Relaxed crystal structures

TmRhIn (P-62m), relaxed in PBE:
{"group": "P-62m", "cell": {"a": 7.517, "c": 3.845}, "sites": [["Tm", "3f", 0.4043, 0, 0], ["Rh", "1a", 0, 0, 0], ["Rh", "2d", "1/3", "2/3", 0.5], ["In", "3g", 0.7395, 0, 0.5]]}

ScPtIn (P-62m), relaxed in PBE:
{"group": "P-62m", "cell": {"a": 7.602, "c": 3.566}, "sites": [["Sc", "3f", 0.3993, 0, 0], ["Pt", "1a", 0, 0, 0], ["Pt", "2d", "1/3", "2/3", 0.5], ["In", "3g", 0.7276, 0, 0.5]]}

LaIrIn (P-62m), relaxed in PBE:
{"group": "P-62m", "cell": {"a": 7.649, "c": 4.19}, "sites": [["La", "3f", 0.4127, 0, 0], ["Ir", "1a", 0, 0, 0], ["Ir", "2d", "1/3", "2/3", 0.5], ["In", "3g", 0.7534, 0, 0.5]]}

TmPtTl (P-62m), relaxed in PBE:
{"group": "P-62m", "cell": {"a": 7.776, "c": 3.783}, "sites": [["Tm", "3f", 0.402, 0, 0], ["Pt", "1a", 0, 0, 0], ["Pt", "2d", "1/3", "2/3", 0.5], ["Tl", "3g", 0.7319, 0, 0.5]]}

Pd2Ge (P-62m), relaxed in PBE:
{"group": "P-62m", "cell": {"a": 6.793, "c": 3.47}, "sites": [["Pd", "3f", 0.3908, 0, 0], ["Ge", "1a", 0, 0, 0], ["Ge", "2d", "1/3", "2/3", 0.5], ["Pd", "3g", 0.73, 0, 0.5]]}

Pd6AlGe2 (P-62m), relaxed in PBE:
{"group": "P-62m", "cell": {"a": 6.677, "c": 3.577}, "sites": [["Pd", "3f", 0.3924, 0, 0], ["Al", "1a", 0, 0, 0], ["Ge", "2d", "1/3", "2/3", 0.5], ["Pd", "3g", 0.736, 0, 0.5]]}

Pd6Ga2Si (P-62m), relaxed in PBE:
{"group": "P-62m", "cell": {"a": 6.758, "c": 3.416}, "sites": [["Pd", "3f", 0.3931, 0, 0], ["Si", "1a", 0, 0, 0], ["Ga", "2d", "1/3", "2/3", 0.5], ["Pd", "3g", 0.7454, 0, 0.5]]}

Pd2Ga (P-62m), relaxed in PBE:
{"group": "P-62m", "cell": {"a": 7.208, "c": 3.023}, "sites": [["Pd", "3f", 0.3821, 0, 0], ["Ga", "1a", 0, 0, 0], ["Ga", "2d", "1/3", "2/3", 0.5], ["Pd", "3g", 0.7176, 0, 0.5]]}

Pd6Ga2Ge (P-62m), relaxed in PBE:
{"group": "P-62m", "cell": {"a": 6.758, "c": 3.51}, "sites": [["Pd", "3f", 0.3969, 0, 0], ["Ge", "1a", 0, 0, 0], ["Ga", "2d", "1/3", "2/3", 0.5], ["Pd", "3g", 0.7377, 0, 0.5]]}

Pd3Pt3Ga2Si (P-62m), relaxed in PBE:
{"group": "P-62m", "cell": {"a": 6.687, "c": 3.546}, "sites": [["Pd", "3f", 0.3977, 0, 0], ["Si", "1a", 0, 0, 0], ["Ga", "2d", "1/3", "2/3", 0.5], ["Pt", "3g", 0.7458, 0, 0.5]]}
